Relaxed point defects in PdGeS3 (C2/m)

Each is one defect in a periodic cell, named by the atoms that it adds and removes. Nearby atoms may have rearranged, and its site needn't be the most stable one. Unless it was free, the lattice is the bulk crystal's, which may come from another functional.

Sb in place of one S atom (Ge10Pd10S29Sb, charge -1), relaxed in r2SCAN+rVV10:
50
Lattice="4.4528 -1.7311 8.723 7.0923 8.6557 0.011 -7.0923 8.6557 -0.011" pbc="T T T"
S -1.772 3.424 0.174
S -1.784 13.844 0.194
S -1.912 6.927 0.298
S 5.229 8.607 0.258
S -1.949 10.356 0.305
Ge -1.563 5.157 1.622
Ge 5.504 10.366 1.614
Ge -1.613 12.128 1.627
Ge 5.484 6.876 1.652
Ge -1.738 8.639 1.74
S 0.474 1.709 2.466
S 0.511 5.192 2.472
S 0.371 8.648 2.512
S 0.464 12.091 2.482
S 0.463 15.556 2.481
S 3.771 3.611 3.015
S 3.831 13.739 3.015
S 3.766 6.942 3.102
S 3.802 10.374 3.075
S -3.43 8.662 3.2
Pd 0.378 3.462 4.043
Pd 0.363 6.917 4.074
Pd 7.433 8.643 4.062
Pd 0.349 10.378 4.084
Pd 0.366 13.83 4.057
Pd 3.995 1.832 4.638
Pd 4.117 5.243 4.649
Pd -3.103 6.844 4.622
Pd 4.114 8.668 4.636
Pd 4.141 12.096 4.626
S 0.623 1.733 5.578
S 0.722 5.182 5.585
S 7.715 6.916 5.603
S 0.659 8.651 5.613
S 0.714 12.125 5.599
S 4.045 3.527 6.243
S 3.978 6.963 6.245
S 3.984 10.394 6.234
S 4.048 13.813 6.227
Sb 3.528 0.02 6.371
Ge 6.117 3.472 7.091
Ge -0.972 5.221 7.064
Ge 6.044 6.947 7.095
Ge -1.07 8.68 7.097
Ge 6.05 10.412 7.087
S 6.521 1.775 8.472
S 6.387 5.226 8.471
S -0.59 6.914 8.456
S 6.37 8.682 8.472
S 6.432 12.127 8.453

Sb in place of one S atom (Ge10Pd10S29Sb, charge +1), loosely relaxed in r2SCAN+rVV10:
50
Lattice="4.4528 -1.7311 8.723 7.0923 8.6557 0.011 -7.0923 8.6557 -0.011" pbc="T T T"
S -1.953 3.402 0.233
S -1.825 6.877 0.197
S -1.232 10.379 0.203
S -1.862 13.858 0.226
S 5.143 8.652 0.254
Sb 1.501 10.406 0.282
Ge -1.635 5.142 1.619
Ge -1.515 8.535 1.636
Ge 5.452 6.929 1.658
Ge 5.481 10.356 1.66
Ge -1.488 12.2 1.653
S 0.432 1.7 2.547
S 0.42 5.12 2.529
S 0.495 8.573 2.59
S 0.539 12.173 2.596
S 0.408 15.6 2.562
S -3.302 8.708 2.938
S 3.821 3.407 2.979
S 3.714 13.877 3.018
S 3.724 6.909 3.079
S 3.749 10.379 3.091
Pd 0.333 3.424 4.133
Pd 0.403 6.863 4.129
Pd 0.429 10.371 4.115
Pd 7.399 8.661 4.168
Pd 0.372 13.88 4.168
Pd 4.129 1.725 4.544
Pd -3.006 6.963 4.511
Pd 4.106 5.156 4.556
Pd 4.061 8.648 4.621
Pd 4.046 12.164 4.572
S 0.732 8.632 5.641
S 0.751 12.104 5.647
S 0.647 1.724 5.702
S 0.718 5.153 5.654
S 7.733 6.959 5.718
S 4.015 0.016 6.126
S 4.041 3.429 6.142
S 3.955 6.86 6.148
S 3.943 10.455 6.144
S 3.992 13.935 6.124
Ge -1.041 5.282 7.026
Ge -1.031 8.667 7.029
Ge 6.094 3.404 7.052
Ge 5.995 6.833 7.106
Ge 5.972 10.511 7.1
S -0.757 6.978 8.441
S 6.348 1.697 8.457
S 6.351 5.089 8.456
S 6.272 12.26 8.455

Sb in place of one S atom (Ge10Pd10S29Sb, atomic moments summing to 0.5 μB), relaxed in r2SCAN+rVV10:
50
Lattice="4.4528 -1.7311 8.723 7.0923 8.6557 0.011 -7.0923 8.6557 -0.011" pbc="T T T"
S -1.895 6.88 0.208
S -1.817 10.369 0.188
S -1.898 13.851 0.243
S -1.914 3.412 0.26
S 5.182 8.645 0.292
Sb 2.001 10.402 0.265
Ge -1.637 5.17 1.632
Ge -1.638 8.62 1.582
Ge -1.604 12.103 1.6
Ge 5.46 6.901 1.679
Ge 5.518 10.361 1.688
S 0.482 1.7 2.527
S 0.432 5.148 2.481
S 0.428 8.612 2.463
S 0.472 12.113 2.466
S 0.434 15.59 2.52
S -3.339 8.664 3.026
S 3.791 3.463 3.065
S 3.756 6.932 3.136
S 3.743 13.846 3.081
S 3.82 10.378 3.167
Pd 0.383 10.366 4.028
Pd 0.353 3.445 4.088
Pd 0.366 6.901 4.05
Pd 7.428 8.646 4.136
Pd 0.36 13.838 4.074
Pd 4.093 1.732 4.584
Pd 4.097 5.185 4.632
Pd -3.017 6.944 4.575
Pd 4.109 8.652 4.693
Pd 4.097 12.147 4.653
S 0.675 1.746 5.643
S 0.694 5.198 5.597
S 7.74 6.898 5.645
S 0.701 8.648 5.568
S 0.713 12.082 5.574
S 4.005 0.016 6.167
S 4.017 3.437 6.187
S 3.984 6.892 6.238
S 3.998 10.436 6.237
S 3.989 13.914 6.195
Ge 6.095 3.415 7.03
Ge -1.026 5.273 7.03
Ge -1.016 8.675 7.013
Ge 6.058 6.88 7.134
Ge 6.062 10.463 7.138
S 6.363 1.708 8.434
S 6.371 5.087 8.442
S -0.735 6.984 8.423
S 6.333 12.259 8.454
